Relaxed structures from a DFT study of interstitial Na at the quadruple Shockley stacking fault (4,4) on (0001) in SiC (P63mc); 4H polytype

They can include metastable forms, forms that only their symmetry keeps from distorting, and reference structures, such as a clean host or a free molecule. Many lattices were held, and may come from another functional. Learned potentials proposed many of the starting structures, and made any amorphous part.

A periodic cell with the fault and a point defect at one site (144 C, 1 Na and 144 Si atoms, charge +1), relaxed in r2SCAN:
289
Lattice="9.2277 -5.3276 0 0 10.6552 0 0 0 30.1986" pbc="T T T"
Si 7.688 -2.662 0.002
Si 6.182 -0.004 0.002
Si 9.217 0.028 0.002
Si 7.671 2.641 0.002
Si 4.616 2.665 0.002
Si 6.122 5.323 0.002
Si 3.087 5.356 0.002
Si 1.538 7.99 0.002
Si 4.633 7.968 0.002
Na 1.54 0.889 0.926
C 7.671 -2.652 1.898
C 3.132 -0.032 1.912
C 6.159 -0.001 1.895
C 9.226 0.006 1.895
C 1.538 2.728 1.912
C 4.633 2.675 1.899
C 7.686 2.659 1.895
C 3.078 5.334 1.895
C 6.146 5.327 1.895
C 9.174 5.296 1.911
C 1.538 7.97 1.899
C 4.618 7.987 1.895
Si 4.644 -0.905 2.548
Si 7.691 -0.88 2.532
Si 6.158 1.772 2.532
Si 9.221 1.773 2.532
Si 4.613 4.448 2.532
Si 7.661 4.423 2.547
Si 1.538 4.474 2.547
Si 3.083 7.101 2.532
Si 6.146 7.099 2.532
Si 9.171 -3.518 2.577
Si 3.134 1.809 2.577
Si 1.538 9.701 2.577
C 9.223 -3.548 4.433
C 4.623 -0.892 4.424
C 7.692 -0.886 4.414
C 3.082 1.78 4.433
C 6.152 1.775 4.414
C 9.226 1.777 4.414
C 1.538 4.45 4.424
C 4.612 4.441 4.414
C 7.682 4.435 4.424
C 3.078 7.105 4.414
C 6.152 7.102 4.414
C 1.538 9.762 4.433
Si 3.085 -1.78 5.062
Si 6.158 -1.779 5.059
Si 1.538 0.889 5.058
Si 4.623 0.884 5.062
Si 7.69 0.889 5.055
Si 6.146 3.549 5.059
Si 9.219 3.547 5.062
Si 0 3.562 5.062
Si 3.076 3.562 5.062
Si 1.538 6.223 5.059
Si 4.614 6.216 5.055
Si 7.681 6.211 5.062
C 3.078 -1.776 6.944
C 6.155 -1.777 6.943
C 1.538 0.889 6.939
C 4.616 0.887 6.944
C 7.69 0.889 6.94
C 0.001 3.555 6.944
C 3.076 3.555 6.944
C 6.149 3.551 6.943
C 9.226 3.552 6.944
C 1.538 6.22 6.943
C 4.614 6.216 6.94
C 7.688 6.215 6.944
Si 6.151 -3.552 7.573
Si 1.538 -0.888 7.572
Si 4.617 -0.889 7.574
Si 7.69 -0.886 7.574
Si 0 1.777 7.572
Si 3.077 1.777 7.572
Si 6.153 1.776 7.574
Si 1.538 4.443 7.574
Si 4.614 4.441 7.573
Si 7.688 4.439 7.574
Si -0.001 7.104 7.574
Si 3.077 7.104 7.574
C 6.152 -3.551 9.452
C 1.538 -0.887 9.451
C 4.615 -0.887 9.452
C 7.69 -0.887 9.452
C 0 1.777 9.451
C 3.076 1.777 9.451
C 6.152 1.776 9.452
C 1.538 4.441 9.452
C 4.614 4.441 9.452
C 7.689 4.44 9.452
C 0 7.104 9.452
C 3.077 7.104 9.452
Si 4.614 -2.663 10.083
Si 7.69 -2.663 10.081
Si 0 0.001 10.081
Si 3.076 0.001 10.081
Si 6.152 0.001 10.083
Si 1.538 2.665 10.081
Si 4.614 2.665 10.081
Si 7.69 2.665 10.083
Si 0 5.329 10.083
Si 3.076 5.329 10.082
Si 6.152 5.328 10.082
Si 1.538 7.992 10.081
C 4.614 -2.663 11.964
C 7.69 -2.663 11.963
C 0 0.001 11.962
C 3.076 0.001 11.962
C 6.152 0.001 11.964
C 1.538 2.665 11.962
C 4.614 2.665 11.963
C 7.69 2.665 11.964
C 0 5.329 11.964
C 3.076 5.329 11.964
C 6.152 5.328 11.964
C 1.538 7.993 11.963
Si 7.69 -4.439 12.59
Si 3.076 -1.775 12.59
Si 6.152 -1.775 12.591
Si 1.538 0.889 12.59
Si 4.614 0.889 12.59
Si 7.69 0.889 12.591
Si 0 3.552 12.59
Si 3.076 3.553 12.59
Si 6.152 3.553 12.591
Si 1.538 6.217 12.591
Si 4.614 6.216 12.591
Si 0 8.88 12.59
C 7.69 -4.439 14.473
C 3.076 -1.775 14.473
C 6.153 -1.775 14.474
C 1.538 0.889 14.473
C 4.614 0.889 14.473
C 7.69 0.889 14.474
C 0.001 3.552 14.473
C 3.076 3.553 14.473
C 6.152 3.552 14.474
C 1.539 6.217 14.474
C 4.614 6.216 14.474
C 0.001 8.88 14.473
Si 6.152 -3.551 15.104
Si 1.538 -0.887 15.104
Si 4.614 -0.887 15.103
Si 7.69 -0.887 15.104
Si 0.001 1.777 15.104
Si 3.076 1.777 15.104
Si 6.152 1.777 15.104
Si 1.538 4.441 15.103
Si 4.614 4.441 15.104
Si 7.69 4.441 15.103
Si 0 7.105 15.104
Si 3.076 7.105 15.104
C 6.153 -3.551 16.994
C 1.539 -0.887 16.995
C 4.615 -0.887 16.994
C 7.691 -0.887 16.994
C 0.001 1.777 16.995
C 3.076 1.777 16.995
C 6.152 1.777 16.994
C 1.539 4.441 16.994
C 4.614 4.441 16.994
C 7.69 4.44 16.994
C 0.001 7.105 16.994
C 3.077 7.104 16.995
Si 7.691 -4.439 17.616
Si 3.077 -1.775 17.616
Si 6.153 -1.775 17.616
Si 1.539 0.889 17.616
Si 4.614 0.889 17.616
Si 7.69 0.889 17.616
Si 0.001 3.553 17.616
Si 3.076 3.553 17.616
Si 6.152 3.553 17.616
Si 1.539 6.217 17.616
Si 4.615 6.216 17.616
Si 0.001 8.88 17.616
C 7.691 -4.439 19.504
C 3.077 -1.775 19.504
C 6.153 -1.775 19.503
C 1.539 0.888 19.504
C 4.614 0.888 19.504
C 7.69 0.889 19.503
C 0.001 3.552 19.504
C 3.076 3.552 19.504
C 6.152 3.552 19.503
C 1.539 6.216 19.503
C 4.615 6.216 19.503
C 0.001 8.88 19.504
Si 4.615 -2.663 20.125
Si 7.691 -2.663 20.125
Si 0.001 0 20.126
Si 3.077 0 20.126
Si 6.153 0 20.125
Si 1.539 2.664 20.126
Si 4.614 2.664 20.125
Si 7.69 2.664 20.125
Si 0.001 5.328 20.125
Si 3.076 5.328 20.125
Si 6.152 5.328 20.125
Si 1.539 7.992 20.125
C 4.615 -2.663 22.015
C 7.691 -2.664 22.016
C 0 0 22.017
C 3.077 0 22.017
C 6.153 0 22.015
C 1.539 2.664 22.017
C 4.614 2.664 22.016
C 7.69 2.664 22.015
C 0.001 5.328 22.015
C 3.076 5.328 22.015
C 6.152 5.327 22.015
C 1.539 7.992 22.016
Si 6.153 -3.553 22.633
Si 1.539 -0.887 22.636
Si 4.615 -0.888 22.635
Si 7.691 -0.887 22.633
Si 0.001 1.776 22.636
Si 3.076 1.776 22.636
Si 6.152 1.775 22.633
Si 1.539 4.441 22.635
Si 4.614 4.44 22.633
Si 7.69 4.44 22.635
Si 0 7.104 22.633
Si 3.078 7.104 22.633
C 1.538 -0.888 24.528
C 4.617 -0.889 24.528
C 7.693 -0.887 24.525
C 0.001 1.776 24.528
C 3.076 1.776 24.528
C 6.152 1.774 24.525
C 9.226 1.777 24.525
C 1.538 4.443 24.528
C 4.612 4.441 24.525
C 7.688 4.438 24.527
C 3.078 7.105 24.525
C 6.153 7.101 24.524
Si 7.69 -4.44 25.148
Si 3.077 -1.776 25.148
Si 6.159 -1.779 25.144
Si 4.615 0.887 25.148
Si 6.146 3.548 25.144
Si 0.001 3.553 25.148
Si 3.076 3.553 25.148
Si 1.539 6.223 25.144
Si 0 8.879 25.148
Si 1.539 0.888 25.152
Si 7.69 0.888 25.15
Si 4.614 6.216 25.15
C 3.081 -1.774 27.048
C 6.167 -1.784 27.039
C 4.615 0.884 27.049
C 6.137 3.543 27.039
C 0.004 3.555 27.049
C 3.073 3.555 27.049
C 9.224 3.553 27.049
C 1.538 6.233 27.039
C 7.689 6.211 27.049
C 1.538 0.888 27.052
C 7.69 0.888 27.051
C 4.614 6.216 27.051
Si 4.635 -0.9 27.636
Si 7.669 4.428 27.636
Si 1.538 4.464 27.635
Si 9.227 -3.551 27.664
Si 7.696 -0.887 27.668
Si 3.078 1.777 27.664
Si 6.15 1.771 27.668
Si 9.225 1.781 27.668
Si 4.609 4.44 27.668
Si 3.08 7.108 27.668
Si 6.155 7.098 27.668
Si 1.538 9.766 27.664
C 4.693 -0.933 29.525
C 7.612 4.395 29.525
C 1.538 4.531 29.524
C 9.226 -3.55 29.563
C 7.706 -0.888 29.564
C 3.079 1.778 29.563
C 6.144 1.763 29.564
C 9.221 1.79 29.564
C 4.598 4.439 29.564
C 3.084 7.118 29.564
C 6.161 7.09 29.564
C 1.538 9.765 29.563
Si 3.221 -0.083 30.119
Si 1.538 2.831 30.119
Si 9.084 5.245 30.119

A periodic cell with the fault and a point defect at one site (144 C, 1 Na and 144 Si atoms, charge +1), relaxed in r2SCAN:
289
Lattice="9.2277 -5.3276 0 0 10.6552 0 0 0 30.1986" pbc="T T T"
Si 4.614 -2.664 0.005
Si 7.69 -2.664 0.005
Si 0 0 0.005
Si 3.076 0 0.005
Si 6.152 0 0.005
Si 1.538 2.664 0.005
Si 4.614 2.664 0.005
Si 7.69 2.664 0.005
Si 0 5.327 0.005
Si 3.076 5.327 0.005
Si 6.152 5.327 0.005
Si 1.538 7.991 0.005
C 4.614 -2.664 1.895
C 7.69 -2.664 1.895
C 0 -0.001 1.895
C 3.076 -0.001 1.895
C 6.152 -0.001 1.895
C 1.538 2.663 1.895
C 4.614 2.663 1.895
C 7.69 2.663 1.895
C 0 5.327 1.895
C 3.076 5.327 1.895
C 6.152 5.327 1.895
C 1.538 7.991 1.895
Si 6.152 -3.552 2.517
Si 1.538 -0.889 2.516
Si 4.614 -0.889 2.517
Si 7.69 -0.889 2.517
Si 0 1.775 2.516
Si 3.076 1.775 2.517
Si 6.152 1.775 2.517
Si 1.538 4.439 2.517
Si 4.614 4.439 2.517
Si 7.69 4.439 2.516
Si 0 7.103 2.517
Si 3.076 7.103 2.517
C 6.152 -3.552 4.404
C 1.538 -0.889 4.403
C 4.614 -0.889 4.404
C 7.69 -0.889 4.404
C 0 1.775 4.403
C 3.076 1.775 4.404
C 6.152 1.775 4.404
C 1.538 4.439 4.404
C 4.614 4.439 4.404
C 7.69 4.439 4.403
C 0 7.103 4.404
C 3.076 7.103 4.404
Si 7.69 -4.441 5.029
Si 3.076 -1.777 5.03
Si 6.152 -1.776 5.03
Si 1.538 0.887 5.029
Si 4.614 0.887 5.03
Si 7.69 0.887 5.03
Si 0 3.551 5.03
Si 3.076 3.551 5.03
Si 6.152 3.551 5.03
Si 1.538 6.215 5.03
Si 4.614 6.215 5.03
Si 0 8.879 5.029
C 7.691 -4.441 6.924
C 3.076 -1.777 6.925
C 6.152 -1.777 6.925
C 1.537 0.887 6.924
C 4.614 0.887 6.925
C 7.69 0.887 6.925
C 0 3.551 6.925
C 3.076 3.551 6.925
C 6.152 3.551 6.925
C 1.538 6.215 6.925
C 4.614 6.215 6.925
C 0 8.879 6.924
Si 6.153 -3.553 7.54
Si 1.538 -0.889 7.542
Si 4.614 -0.889 7.542
Si 7.69 -0.888 7.543
Si 0 1.775 7.542
Si 3.075 1.774 7.54
Si 6.152 1.775 7.543
Si 1.538 4.439 7.542
Si 4.614 4.439 7.542
Si 7.69 4.439 7.542
Si 0 7.104 7.54
Si 3.076 7.102 7.543
C 6.155 -3.554 9.431
C 1.538 -0.889 9.434
C 4.615 -0.89 9.435
C 7.69 -0.887 9.435
C 0 1.775 9.434
C 3.073 1.773 9.431
C 6.151 1.775 9.435
C 1.538 4.44 9.435
C 4.613 4.438 9.435
C 7.69 4.439 9.434
C 0 7.107 9.431
C 3.077 7.102 9.435
Si 4.62 -2.668 10.048
Si 4.608 2.66 10.048
Si 0 5.334 10.048
Si 7.691 -2.664 10.051
Si 0 -0.001 10.054
Si 3.076 -0.002 10.051
Si 6.152 -0.001 10.055
Si 1.538 2.663 10.051
Si 7.689 2.664 10.051
Si 3.076 5.327 10.055
Si 6.152 5.326 10.051
Si 1.539 7.991 10.051
C 4.629 -2.673 11.939
C 7.694 -2.662 11.947
C 3.077 -0.005 11.947
C 1.535 2.666 11.947
C 4.6 2.655 11.939
C 7.686 2.665 11.947
C 0.001 5.344 11.939
C 6.152 5.323 11.947
C 1.543 7.992 11.947
C 0.001 -0.001 11.951
C 6.152 -0.001 11.952
C 3.076 5.327 11.952
Si 3.097 -1.789 12.538
Si 6.132 3.539 12.538
Si 0.001 3.575 12.538
Si 7.689 -4.44 12.565
Si 6.158 -1.776 12.57
Si 1.54 0.888 12.565
Si 4.612 0.882 12.57
Si 7.687 0.892 12.57
Si 3.071 3.551 12.57
Si 1.542 6.219 12.57
Si 4.617 6.21 12.57
Si 0.001 8.877 12.565
C 3.155 -1.822 14.427
C 6.075 3.506 14.427
C 0.001 3.641 14.427
C 7.688 -4.439 14.465
C 6.169 -1.777 14.466
C 1.541 0.889 14.465
C 4.606 0.874 14.466
C 7.684 0.901 14.466
C 3.061 3.55 14.466
C 1.546 6.229 14.466
C 4.624 6.201 14.466
C 0.001 8.876 14.465
Si 1.683 -0.971 15.02
Si 0.001 1.942 15.021
Si 7.546 4.356 15.02
Si 6.151 -3.551 15.102
Si 4.645 -0.893 15.103
Si 7.68 -0.86 15.103
Si 3.079 1.776 15.102
Si 6.134 1.751 15.103
Si 4.585 4.434 15.103
Si 1.55 4.467 15.103
Si 0.001 7.101 15.102
Si 3.096 7.079 15.102
Na 0.001 -0.001 16.026
C 6.134 -3.542 16.999
C 1.594 -0.92 17.012
C 4.622 -0.89 16.995
C 7.689 -0.883 16.995
C 0.001 1.838 17.012
C 3.096 1.786 16.999
C 6.149 1.77 16.995
C 1.541 4.445 16.995
C 4.609 4.438 16.995
C 7.636 4.407 17.012
C 0.001 7.081 16.999
C 3.081 7.098 16.995
Si 3.107 -1.794 17.648
Si 6.154 -1.769 17.632
Si 4.621 0.882 17.632
Si 7.684 0.884 17.633
Si 6.124 3.534 17.648
Si 0.001 3.585 17.648
Si 3.076 3.558 17.632
Si 1.546 6.212 17.632
Si 4.609 6.21 17.632
Si 7.634 -4.408 17.678
Si 1.597 0.92 17.678
Si 0.001 8.812 17.678
C 7.686 -4.438 19.534
C 3.086 -1.782 19.525
C 6.155 -1.776 19.515
C 1.545 0.89 19.535
C 4.615 0.885 19.515
C 7.689 0.888 19.515
C 6.145 3.546 19.525
C 0.001 3.561 19.525
C 3.076 3.552 19.515
C 1.541 6.216 19.515
C 4.615 6.213 19.515
C 0.001 8.873 19.535
Si 4.621 -2.668 20.155
Si 7.691 -2.655 20.159
Si 0.001 -0.001 20.155
Si 3.086 -0.006 20.159
Si 6.153 -0.001 20.151
Si 1.539 2.673 20.159
Si 4.609 2.659 20.155
Si 7.682 2.658 20.159
Si 0.001 5.334 20.155
Si 3.077 5.327 20.151
Si 6.144 5.322 20.159
Si 1.548 7.986 20.159
C 4.618 -2.666 22.033
C 7.691 -2.662 22.035
C 0.001 0 22.032
C 3.079 -0.002 22.035
C 6.153 -0.001 22.031
C 1.539 2.665 22.035
C 4.612 2.662 22.033
C 7.689 2.663 22.035
C 0.001 5.331 22.033
C 3.077 5.327 22.031
C 6.151 5.326 22.035
C 1.541 7.99 22.035
Si 6.154 -3.553 22.666
Si 1.54 -0.889 22.664
Si 4.617 -0.89 22.665
Si 7.691 -0.886 22.665
Si 0.001 1.776 22.664
Si 3.076 1.775 22.666
Si 6.151 1.774 22.665
Si 1.539 4.442 22.665
Si 4.613 4.438 22.665
Si 7.69 4.439 22.664
Si 0.001 7.104 22.666
Si 3.079 7.102 22.665
C 6.153 -3.552 24.544
C 1.539 -0.888 24.543
C 4.615 -0.889 24.543
C 7.691 -0.887 24.543
C 0.001 1.776 24.543
C 3.076 1.775 24.544
C 6.152 1.775 24.544
C 1.539 4.44 24.543
C 4.614 4.439 24.543
C 7.691 4.439 24.543
C 0.001 7.104 24.544
C 3.077 7.103 24.543
Si 7.691 -4.44 25.178
Si 3.077 -1.776 25.177
Si 6.153 -1.776 25.178
Si 1.539 0.887 25.178
Si 4.614 0.887 25.178
Si 7.69 0.888 25.178
Si 0.001 3.552 25.177
Si 3.076 3.551 25.178
Si 6.152 3.551 25.177
Si 1.539 6.216 25.178
Si 4.615 6.215 25.178
Si 0.001 8.879 25.178
C 7.69 -4.44 27.065
C 3.076 -1.776 27.064
C 6.152 -1.776 27.065
C 1.538 0.888 27.065
C 4.614 0.888 27.065
C 7.69 0.888 27.065
C 0 3.552 27.064
C 3.076 3.552 27.065
C 6.152 3.552 27.064
C 1.538 6.216 27.065
C 4.614 6.215 27.065
C 0 8.879 27.065
Si 6.152 -3.552 27.69
Si 1.538 -0.888 27.69
Si 4.614 -0.888 27.69
Si 7.69 -0.888 27.69
Si 0 1.776 27.69
Si 3.076 1.776 27.69
Si 6.152 1.776 27.69
Si 1.538 4.44 27.69
Si 4.614 4.439 27.69
Si 7.69 4.439 27.69
Si 0 7.103 27.69
Si 3.076 7.103 27.69
C 6.152 -3.552 29.573
C 1.538 -0.888 29.573
C 4.614 -0.888 29.573
C 7.69 -0.888 29.573
C 0 1.776 29.573
C 3.076 1.776 29.573
C 6.152 1.776 29.573
C 1.538 4.439 29.573
C 4.614 4.439 29.573
C 7.69 4.439 29.573
C 0 7.103 29.573
C 3.076 7.103 29.573

A periodic cell with the fault and a point defect at one site (144 C, 1 Na and 144 Si atoms, charge +1), relaxed in r2SCAN:
289
Lattice="9.2277 -5.3276 0 0 10.6552 0 0 0 30.1986" pbc="T T T"
Si 7.688 -2.666 0.017
Si 3.074 -0.003 0.016
Si 6.15 -0.003 0.016
Si 9.226 -0.002 0.017
Si 1.536 2.661 0.016
Si 4.612 2.661 0.016
Si 7.688 2.661 0.016
Si 3.074 5.325 0.016
Si 6.15 5.325 0.016
Si 9.226 5.325 0.017
Si 1.536 7.989 0.017
Si 4.612 7.989 0.017
C 7.688 -2.666 1.905
C 3.075 -0.002 1.905
C 6.15 -0.002 1.904
C 9.226 -0.002 1.905
C 1.537 2.661 1.905
C 4.613 2.661 1.904
C 7.688 2.661 1.905
C 3.075 5.325 1.904
C 6.151 5.325 1.905
C 9.226 5.325 1.905
C 1.537 7.989 1.905
C 4.613 7.989 1.905
Si 9.226 -3.554 2.528
Si 4.613 -0.89 2.528
Si 7.688 -0.89 2.528
Si 3.075 1.774 2.527
Si 6.15 1.774 2.527
Si 9.226 1.774 2.528
Si 1.537 4.437 2.527
Si 4.613 4.437 2.527
Si 7.688 4.437 2.528
Si 3.075 7.101 2.528
Si 6.15 7.101 2.528
Si 1.537 9.765 2.528
C 9.227 -3.554 4.412
C 4.613 -0.89 4.412
C 7.688 -0.89 4.412
C 3.075 1.774 4.411
C 6.15 1.774 4.411
C 9.226 1.774 4.412
C 1.537 4.438 4.412
C 4.613 4.437 4.411
C 7.688 4.438 4.412
C 3.075 7.101 4.412
C 6.151 7.101 4.412
C 1.537 9.765 4.412
Si 6.151 -1.778 5.039
Si 9.227 -1.778 5.039
Si 1.537 0.886 5.039
Si 4.613 0.886 5.04
Si 7.688 0.886 5.039
Si 3.075 3.55 5.04
Si 6.15 3.55 5.04
Si 9.227 3.55 5.039
Si 1.537 6.213 5.039
Si 4.613 6.213 5.039
Si 7.689 6.213 5.039
Si 3.075 8.877 5.039
C 6.15 -1.778 6.931
C 9.226 -1.778 6.932
C 1.537 0.886 6.931
C 4.612 0.886 6.932
C 7.688 0.886 6.932
C 3.075 3.55 6.932
C 6.15 3.55 6.932
C 9.226 3.55 6.931
C 1.536 6.213 6.932
C 4.612 6.213 6.932
C 7.689 6.213 6.931
C 3.075 8.877 6.932
Si 7.688 -0.89 7.55
Si -0.001 1.774 7.55
Si 9.226 1.774 7.55
Si 3.074 7.101 7.55
Si 6.15 7.101 7.55
Si 1.537 9.766 7.55
Si 4.612 -0.89 7.55
Si 3.075 1.774 7.552
Si 6.15 1.774 7.552
Si 1.537 4.438 7.55
Si 4.612 4.437 7.552
Si 7.688 4.438 7.55
C 4.612 -0.889 9.439
C 7.688 -0.889 9.438
C -0.001 1.774 9.438
C 3.075 1.775 9.442
C 6.15 1.775 9.442
C 9.225 1.775 9.438
C 1.537 4.438 9.439
C 4.612 4.437 9.442
C 7.688 4.438 9.439
C 3.075 7.101 9.438
C 6.15 7.101 9.438
C 1.537 9.766 9.438
Si 7.688 -2.666 10.054
Si 3.075 -0.002 10.059
Si 6.15 -0.002 10.059
Si 9.226 -0.002 10.057
Si 1.537 2.662 10.059
Si 4.612 2.662 10.063
Si 7.688 2.662 10.059
Si 3.074 5.326 10.059
Si 6.15 5.326 10.059
Si 9.226 5.326 10.057
Si 1.536 7.99 10.054
Si 4.612 7.99 10.057
C 7.688 -2.665 11.943
C 9.227 -0.002 11.947
C 9.226 5.326 11.947
C 1.536 7.99 11.943
C 4.612 7.991 11.947
C 3.074 -0.002 11.952
C 6.151 -0.002 11.952
C 1.536 2.662 11.952
C 4.612 2.662 11.96
C 7.689 2.662 11.952
C 3.074 5.327 11.952
C 6.151 5.327 11.952
Si 7.689 -4.438 12.562
Si 6.152 -1.78 12.562
Si 9.222 -1.778 12.562
Si 1.534 0.885 12.567
Si 4.612 0.884 12.572
Si 7.691 0.885 12.567
Si 3.072 3.552 12.572
Si 6.153 3.552 12.572
Si 1.535 6.217 12.562
Si 4.612 6.217 12.567
Si 0.002 8.877 12.562
Si 3.072 8.875 12.562
C 7.692 -4.434 14.454
C 6.155 -1.786 14.454
C 9.217 -1.778 14.454
C 1.532 0.883 14.458
C 4.612 0.878 14.472
C 7.692 0.883 14.458
C 3.067 3.554 14.472
C 6.157 3.554 14.472
C 1.532 6.221 14.454
C 4.612 6.219 14.458
C 0.007 8.877 14.454
C 3.069 8.87 14.454
Si 1.541 -0.89 15.087
Si 4.612 -0.918 15.056
Si 7.683 -0.89 15.087
Si 0 1.778 15.087
Si 3.064 1.768 15.081
Si 6.16 1.768 15.081
Si 9.223 1.778 15.087
Si 4.612 4.449 15.081
Si 1.512 4.451 15.056
Si 7.712 4.451 15.056
Si 3.071 7.097 15.087
Si 6.153 7.097 15.087
C 4.611 -1.004 16.953
C 1.555 -0.892 16.989
C 7.668 -0.892 16.989
C 0.006 1.791 16.989
C 3.054 1.762 16.974
C 6.17 1.762 16.974
C 9.217 1.791 16.989
C 1.437 4.494 16.953
C 4.612 4.46 16.974
C 7.786 4.494 16.953
C 3.063 7.084 16.989
C 6.161 7.085 16.989
Si 4.611 0.681 17.541
Si 2.897 3.651 17.541
Si 6.327 3.652 17.541
Si 7.71 -4.411 17.625
Si 6.166 -1.814 17.625
Si 9.186 -1.775 17.625
Si 1.53 0.882 17.623
Si 7.693 0.882 17.623
Si 1.513 6.245 17.625
Si 4.612 6.22 17.623
Si 3.057 8.841 17.625
Si 0.036 8.88 17.625
Na 4.612 2.661 18.269
C 7.693 -4.438 19.511
C 6.15 -1.786 19.511
C 9.218 -1.776 19.511
C 1.537 0.886 19.513
C 4.611 0.854 19.536
C 7.686 0.886 19.513
C 3.046 3.565 19.536
C 6.177 3.565 19.536
C 1.529 6.217 19.511
C 4.612 6.211 19.513
C 0.004 8.88 19.51
C 3.073 8.869 19.511
Si 7.687 -2.667 20.15
Si 0 -0.001 20.148
Si 9.222 -0.001 20.148
Si 1.535 7.989 20.15
Si 4.611 7.985 20.148
Si 3.066 -0.015 20.156
Si 6.157 -0.015 20.156
Si 1.521 2.66 20.156
Si 7.702 2.66 20.156
Si 3.067 5.338 20.156
Si 6.156 5.338 20.156
Si 4.611 2.661 20.374
C 7.687 -2.667 22.033
C 3.07 -0.004 22.041
C 6.152 -0.004 22.041
C 1.533 2.658 22.041
C 7.689 2.658 22.041
C -0.001 5.324 22.032
C 3.074 5.328 22.041
C 6.148 5.328 22.041
C 9.223 5.323 22.032
C 1.535 7.989 22.033
C 4.611 7.991 22.033
C 4.611 2.661 22.159
Si 9.221 -3.558 22.671
Si 6.149 -3.55 22.67
Si 4.611 -0.892 22.671
Si 7.692 -0.893 22.67
Si 3.047 1.758 22.706
Si 6.175 1.758 22.706
Si 1.535 4.437 22.671
Si 7.688 4.437 22.671
Si 4.611 4.467 22.706
Si 0.002 7.097 22.67
Si 3.074 7.106 22.67
Si 1.531 9.762 22.671
C 9.223 -3.557 24.551
C 4.611 -0.891 24.551
C 7.69 -0.892 24.551
C 3.066 1.769 24.571
C 6.157 1.768 24.571
C 1.536 4.436 24.551
C 4.611 4.445 24.571
C 7.687 4.436 24.551
C -0.001 7.099 24.551
C 3.074 7.103 24.551
C 6.149 7.103 24.551
C 1.533 9.763 24.551
Si 6.151 -1.778 25.187
Si 9.226 -1.781 25.188
Si 1.528 0.881 25.196
Si 4.611 0.881 25.195
Si 7.695 0.881 25.196
Si 9.225 3.547 25.188
Si 3.07 3.55 25.196
Si 6.152 3.55 25.196
Si 1.537 6.213 25.187
Si 4.611 6.221 25.196
Si 7.686 6.213 25.188
Si 3.072 8.877 25.188
C 6.15 -1.778 27.074
C 9.226 -1.78 27.074
C 1.533 0.883 27.079
C 4.611 0.884 27.078
C 7.69 0.883 27.079
C 3.073 3.549 27.078
C 6.15 3.549 27.078
C 9.225 3.548 27.074
C 1.537 6.212 27.074
C 4.611 6.216 27.079
C 7.686 6.212 27.074
C 3.073 8.877 27.074
Si 9.224 -3.555 27.703
Si 4.612 -0.892 27.703
Si 7.688 -0.892 27.703
Si 3.072 1.772 27.704
Si 6.151 1.772 27.704
Si 1.535 4.437 27.703
Si 4.611 4.438 27.704
Si 7.688 4.437 27.703
Si -0.001 7.1 27.703
Si 3.073 7.102 27.703
Si 6.15 7.102 27.703
Si 1.535 9.763 27.703
C 9.226 -3.554 29.583
C 4.612 -0.891 29.583
C 7.688 -0.891 29.583
C 3.074 1.773 29.583
C 6.151 1.773 29.583
C 9.227 1.774 29.583
C 1.536 4.437 29.583
C 4.612 4.438 29.583
C 7.688 4.437 29.583
C 3.074 7.101 29.583
C 6.151 7.101 29.583
C 1.536 9.764 29.583
